Relaxed surfaces of MgPt3B2 (P6222)

Miller indices refer to the conventional cell with roughly a = 5.3 Å, c = 9.4 Å. A slab's termination, or an adsorbate's site, needn't be the most stable one. Unless it was free, the lattice is the bulk crystal's, which may come from another functional.

A (10-10) slab (18 B, 9 Mg and 27 Pt atoms), relaxed in r2SCAN with the first 18 atoms held:
54
Lattice="5.351 0 0 0 9.4453 0 0 0 27.1638" pbc="T T F"
B 0 6.297 11.794
B 0.421 0 12.523
B 4.93 3.148 12.523
Pt 4.013 1.172 13.053
Pt 1.338 1.977 13.053
Pt 1.338 4.723 13.053
Pt 4.013 5.125 13.053
Pt 1.338 7.468 13.053
Pt 4.013 7.871 13.053
B 2.254 0 13.582
B 3.097 3.148 13.582
B 2.676 6.297 14.311
Mg 0 0 15.37
Pt 2.676 1.574 15.37
Mg 0 3.148 15.37
Pt 2.676 4.32 15.37
Mg 0 6.297 15.37
Pt 2.676 8.274 15.37
B 2.676 6.297 7.802
B 2.175 3.223 8.143
B 3.176 9.371 8.143
Pt 1.382 1.317 8.372
Pt 3.969 1.831 8.372
Pt 3.715 4.562 8.406
Pt 1.636 8.032 8.406
Pt 1.111 5.213 8.468
Pt 4.24 7.381 8.468
B 0.272 3.205 8.772
B 5.079 9.389 8.772
B 0 6.297 9.913
Pt 0 1.574 10.731
Pt 5.229 4.274 10.73
Mg 2.676 6.297 10.706
Pt 0.122 8.32 10.73
Mg 2.722 0.025 10.782
Mg 2.629 3.124 10.782
B 2.676 6.297 16.206
B 2.282 3.35 17.219
B 3.069 9.243 17.219
Pt 1.327 5.414 17.531
Pt 4.024 7.18 17.531
Pt 1.339 1.586 17.738
Pt 4.012 1.562 17.738
Pt 4.017 4.358 17.866
Pt 1.334 8.236 17.866
B 5.278 0.124 18.776
B 0.073 3.024 18.776
B 0 6.297 19.041
Mg 2.676 6.297 19.852
Mg 2.641 0.046 19.98
Mg 2.71 3.102 19.98
Pt 0.424 4.548 20.073
Pt 4.927 8.046 20.073
Pt 0 1.574 20.281

A (10-10) slab (36 B, 18 Mg and 54 Pt atoms), relaxed in r2SCAN with the first 38 atoms held:
108
Lattice="5.351 0 0 0 18.8907 0 0 0 28.2224" pbc="T T F"
B 0 6.297 11.794
B 0 15.742 11.794
B 0.421 0 12.523
B 4.93 3.148 12.523
B 0.421 9.445 12.523
B 4.93 12.594 12.523
Pt 4.013 1.172 13.053
Pt 1.338 1.977 13.053
Pt 1.338 4.723 13.053
Pt 4.013 5.125 13.053
Pt 1.338 7.468 13.053
Pt 4.013 7.871 13.053
Pt 4.013 10.617 13.053
Pt 1.338 11.422 13.053
Pt 1.338 14.168 13.053
Pt 4.013 14.571 13.053
Pt 1.338 16.914 13.053
Pt 4.013 17.316 13.053
B 2.254 0 13.582
B 3.097 3.148 13.582
B 2.254 9.445 13.582
B 3.097 12.594 13.582
B 2.676 6.297 14.311
B 2.676 15.742 14.311
Mg 0 0 15.37
Pt 2.676 1.574 15.37
Mg 0 3.148 15.37
Pt 2.676 4.32 15.37
Mg 0 6.297 15.37
Pt 2.676 8.274 15.37
Mg 0 9.445 15.37
Pt 2.676 11.02 15.37
Mg 0 12.594 15.37
Pt 2.676 13.765 15.37
Mg 0 15.742 15.37
Pt 2.676 17.719 15.37
B 2.676 6.297 16.428
B 2.676 15.742 16.428
B 2.676 6.297 7.899
B 1.948 3.229 8.148
B 3.403 9.364 8.148
B 0 15.742 8.13
B 2.568 12.755 8.159
B 2.783 18.73 8.159
Pt 1.145 1.364 8.33
Pt 4.206 11.23 8.33
Pt 4.294 13.969 8.317
Pt 1.057 17.516 8.317
Pt 3.57 4.447 8.394
Pt 1.009 5.279 8.423
Pt 4.342 7.314 8.423
Pt 1.781 8.147 8.394
Pt 3.75 1.701 8.461
Pt 1.601 10.893 8.461
Pt 1.678 14.646 8.457
Pt 3.673 16.838 8.457
B 0.059 3.23 8.739
B 5.292 9.364 8.739
B 0.631 12.746 8.849
B 4.72 18.739 8.849
B 0 6.297 9.955
Pt 5.289 1.6 10.739
Pt 5.183 4.288 10.715
Mg 2.676 6.297 10.689
Pt 0.168 8.305 10.715
Pt 0.062 10.994 10.739
Mg 2.676 15.742 10.746
Mg 2.58 3.096 10.766
Mg 2.771 9.498 10.766
Mg 2.722 12.609 10.755
Pt 0.039 13.762 10.761
Pt 5.312 17.722 10.761
Mg 2.629 18.875 10.755
B 2.367 3.337 17.231
B 2.984 9.257 17.231
B 2.19 12.723 17.164
B 3.161 18.762 17.164
Pt 4.276 1.625 17.527
Pt 1.076 10.969 17.527
Pt 1.233 14.755 17.521
Pt 4.118 16.729 17.521
Pt 1.358 5.335 17.623
Pt 3.993 7.259 17.623
Pt 4.087 4.419 17.795
Pt 1.264 8.175 17.795
Pt 1.604 1.536 17.903
Pt 3.747 11.058 17.903
Pt 3.878 13.853 17.98
Pt 1.473 17.632 17.98
B 0.041 0.161 18.662
B 5.31 12.432 18.662
B 0.135 3.008 18.776
B 5.217 9.586 18.776
B 0 15.742 18.947
B 0 6.297 19.081
Mg 2.676 15.742 19.839
Mg 2.676 6.297 19.922
Mg 2.799 3.159 19.956
Mg 2.552 9.435 19.956
Mg 2.626 0.094 20.136
Pt 0.367 4.5 20.104
Pt 4.984 8.093 20.104
Mg 2.725 12.5 20.136
Pt 0.432 13.947 20.126
Pt 4.92 17.537 20.126
Pt 5.109 1.507 20.234
Pt 0.242 11.087 20.234
B 0 15.742 20.835

A (10-12) slab (24 B, 12 Mg and 36 Pt atoms), relaxed in r2SCAN with the first 28 atoms held:
72
Lattice="5.351 0 0 0 13.2331 0 0 0 27.0123" pbc="T T F"
Pt 4.013 3.708 11.019
B 0 1.99 11.097
Pt 1.338 3.995 11.301
B 3.097 10.241 11.679
Mg 2.676 1.249 11.852
Pt 2.676 7.865 11.852
B 3.097 5.49 12.026
Pt 1.338 11.735 12.404
B 0 0.507 12.608
Pt 4.013 12.023 12.686
B 4.93 4.748 12.781
Mg 0 8.989 12.955
Pt 0 2.66 13.237
Pt 1.338 5.955 13.224
Pt 4.013 6.53 13.788
Pt 2.676 9.825 13.775
Mg 2.676 3.496 14.057
B 2.254 7.737 14.231
Pt 1.338 0.462 14.327
B 2.676 11.978 14.404
Pt 4.013 0.75 14.609
B 0.421 6.995 14.986
Pt 0 4.62 15.16
Mg 0 11.236 15.16
B 0.421 2.244 15.333
Pt 4.013 8.49 15.711
B 2.676 10.495 15.916
Pt 1.338 8.777 15.993
B 2.219 6.144 7.109
Mg 2.115 9.952 7.598
Pt 2.213 12.631 7.556
Mg 4.336 4.868 7.774
Pt 3.484 7.582 7.828
Pt 1.592 4.439 7.868
B 4.997 9.182 7.912
Pt 0.751 7.363 8.003
B 4.113 13.182 7.968
B 0.437 0.216 8.368
Pt 5.132 11.265 8.362
Pt 4.054 1.863 8.966
B 2.719 3.493 9.337
Pt 1.341 1.893 9.43
B 2.188 7.958 9.554
Pt 3.912 9.334 9.851
Mg 2.606 12.075 9.941
Pt 2.725 5.916 9.978
Pt 1.25 9.75 10.486
Pt 5.19 13.083 10.489
Mg 5.35 6.592 10.608
B 4.898 10.967 10.929
B 2.222 1.518 16.084
Mg 2.675 5.894 16.404
Pt 3.926 2.735 16.526
Pt 2.515 12.635 16.524
Pt 0.049 6.569 17.034
Mg 5.282 0.41 17.071
Pt 1.236 3.151 17.162
B 4.863 4.527 17.458
Pt 4.016 10.592 17.582
B 0.044 8.992 17.675
Pt 1.379 10.622 18.047
Pt 2.456 1.22 18.65
B 3.113 12.269 18.645
Pt 3.427 5.122 19.009
B 1.437 12.536 19.045
B 2.322 3.303 19.101
Pt 4.267 8.046 19.144
Pt 0.809 4.903 19.184
Mg 1.66 7.617 19.238
Mg 4.791 2.533 19.415
Pt 4.888 13.088 19.457
B 4.895 6.341 19.903

A (10-11) slab (36 B, 18 Mg and 54 Pt atoms), relaxed in r2SCAN with the first 38 atoms held:
108
Lattice="5.351 0 0 0 21.0418 0 0 0 26.8011" pbc="T T F"
Pt 2.676 9.893 11.32
Pt 0 20.414 11.32
Pt 4.013 5.684 11.836
Pt 1.338 16.205 11.836
Mg 2.676 0.785 12.014
Pt 1.338 6.046 12.014
Mg 0 11.306 12.014
Pt 4.013 16.567 12.014
B 3.097 7.692 12.232
B 0.421 18.213 12.232
Pt 0 1.837 12.53
B 0 4.078 12.45
Pt 2.676 12.358 12.53
B 2.676 14.599 12.45
B 4.93 7.226 13.182
Pt 1.338 8.511 13.223
B 2.254 17.747 13.182
Pt 4.013 19.032 13.223
Mg 2.676 3.612 13.401
Mg 0 14.133 13.401
B 4.93 -0.002 13.619
Pt 4.013 9.234 13.578
B 2.254 10.519 13.619
Pt 1.338 19.755 13.578
Pt 0 5.387 14.271
Pt 2.676 15.908 14.271
B 0 3.146 14.351
B 2.676 13.667 14.351
B 0.421 10.053 14.569
B 3.097 20.573 14.569
Pt 1.338 1.178 14.787
Mg 2.676 6.439 14.787
Pt 4.013 11.699 14.787
Mg 0 16.959 14.787
Pt 4.013 1.54 14.965
Pt 1.338 12.061 14.965
Pt 0 7.852 15.481
Pt 2.676 18.373 15.481
B 3.088 6.612 7.522
B 0.452 16.724 7.672
Pt 2.701 2.577 7.787
Pt 1.391 7.82 7.85
Pt 4.124 17.988 7.798
Mg 0.081 2.607 8.026
Pt 4.159 8.254 7.998
Pt 1.518 18.456 7.961
Mg 2.986 13.168 8.098
B 0.443 9.669 8.185
B 3.139 19.874 8.17
Pt 2.224 5.026 8.33
Pt 5.045 14.995 8.448
B 5.094 19.656 8.771
Mg 4.99 5.732 8.94
B 2.455 9.334 8.961
Pt 4.132 10.801 9.009
Mg 2.483 16.063 8.994
Pt 1.48 21.012 8.986
Pt 4.095 0.548 9.201
Pt 1.4 11.304 9.2
B 5.1 12.765 9.342
B 2.224 1.925 9.614
Pt 2.744 7.422 10.183
Pt 0.054 17.981 10.194
B 5.268 15.774 10.343
B 0.404 1.414 10.38
B 2.573 5.113 10.374
B 3.048 12.072 10.434
Pt 1.39 13.787 10.434
Pt 3.772 3.141 10.635
Mg 0.053 8.403 10.592
Mg 2.719 18.869 10.621
Pt 1.119 3.566 10.683
Pt 4.062 14.044 10.886
Pt 4.062 14.222 15.915
Pt 1.119 3.658 16.118
Pt 3.772 4.083 16.166
Mg 2.719 9.396 16.18
Mg 0.053 19.863 16.209
B 2.573 2.111 16.427
B 0.404 5.81 16.421
Pt 1.39 14.479 16.367
B 3.048 16.193 16.367
B 5.268 12.492 16.458
Pt 0.054 10.285 16.607
Pt 2.744 20.843 16.618
B 2.224 5.299 17.187
B 5.1 15.501 17.46
Pt 4.095 6.676 17.6
Pt 1.4 16.962 17.602
Pt 1.48 7.253 17.815
Mg 2.483 12.203 17.807
Pt 4.132 17.465 17.792
B 2.455 18.932 17.84
Mg 4.99 1.492 17.861
B 5.094 8.61 18.03
Pt 5.045 13.27 18.353
Pt 2.224 2.198 18.472
B 3.139 8.391 18.631
B 0.443 18.596 18.616
Mg 2.986 15.098 18.703
Mg 0.081 4.617 18.775
Pt 1.518 9.81 18.84
Pt 4.159 20.011 18.804
Pt 2.701 4.647 19.014
Pt 4.124 10.278 19.003
Pt 1.391 20.446 18.951
B 0.452 11.542 19.129
B 3.088 0.612 19.279

A (20-21) slab (30 B, 15 Mg and 45 Pt atoms), relaxed in r2SCAN with the first 37 atoms held:
90
Lattice="5.351 0 0 2.6755 19.4508 0 0 0 26.8358" pbc="T T F"
Pt 5.351 6.932 11.145
Mg 2.676 8.069 11.425
B 4.93 1.528 11.661
B 5.351 4.759 11.703
Pt 6.689 18.932 11.704
Pt 5.351 9.598 11.8
Pt 1.338 0.264 11.896
B 5.351 14.437 11.897
B 4.93 17.669 11.939
Mg 2.676 11.127 12.175
Pt 1.338 2.931 12.55
Pt 5.351 12.265 12.454
Pt 4.013 3.322 12.646
B 3.097 1.276 12.689
Mg 2.676 14.185 12.925
Pt 1.338 5.597 13.204
B 5.772 7.643 13.161
Pt 4.013 5.988 13.3
Pt 5.351 16.105 13.396
Mg 2.676 17.243 13.675
B 4.93 10.701 13.911
Pt 4.013 8.655 13.954
B 5.351 13.933 13.953
Pt 5.351 18.772 14.05
B 2.676 4.16 14.147
Pt 1.338 9.437 14.146
B 2.254 7.391 14.189
Mg 5.351 0.85 14.425
Pt 2.676 1.987 14.704
Pt 6.689 12.104 14.8
B 3.097 10.449 14.939
Pt 4.013 12.495 14.896
Mg 5.351 3.907 15.175
B 5.772 16.817 15.411
Pt 6.689 14.771 15.454
Pt 2.676 5.827 15.646
Pt 4.013 15.162 15.55
Pt 1.162 0.727 7.305
B 2.057 2.575 7.366
Pt 3.767 1.071 7.458
B 7.534 18.771 7.726
Pt 3.572 3.801 7.944
B 2.61 5.677 7.875
B 5.387 2.5 7.962
Pt 0.98 4.503 8.147
Mg 5.336 17.891 8.299
Pt 4.214 6.592 8.686
Pt 1.624 7.272 8.857
B 3.213 8.632 8.918
Pt 2.75 17.175 8.882
B 5.097 8.489 9.504
Pt 1.437 9.923 9.499
Pt 5.323 0.387 9.611
Pt 4.021 10.482 9.573
B 2.583 15.15 9.582
B 2.302 11.864 9.68
Mg 2.636 1.578 9.85
B 5.313 5.194 9.863
Pt 5.173 3.037 10.161
B 5.725 11.668 10.301
Pt 3.912 13.169 10.284
Pt 6.672 13.648 10.389
Mg 2.65 4.839 10.582
B 3.097 17.922 10.86
Pt 4.031 15.855 10.997
Pt 6.719 16.277 11.084
B 2.245 0.402 16.123
B 2.521 3.656 16.18
Pt 4.172 17.864 16.315
Pt 6.854 18.361 16.274
B 2.577 13.184 16.441
Pt 2.593 8.413 16.477
Mg 5.464 9.932 16.602
B 2.55 16.435 16.728
Pt 1.044 2.184 16.819
Pt 2.971 11.073 16.927
Pt 3.726 1.423 17.289
Mg 5.184 13.146 17.285
B 1.863 6.816 17.376
Mg 4.604 6.817 17.385
Pt 3.946 4.236 17.612
Pt 1.207 4.886 17.695
Pt 2.481 14.705 17.907
Mg 5.325 16.082 18.267
B 7.413 19.382 18.342
B 5.455 3.23 18.596
Pt 2.577 17.452 18.635
Mg 4.752 19.171 18.709
Mg 2.481 2.813 19.332
Pt 5.534 1.43 19.511
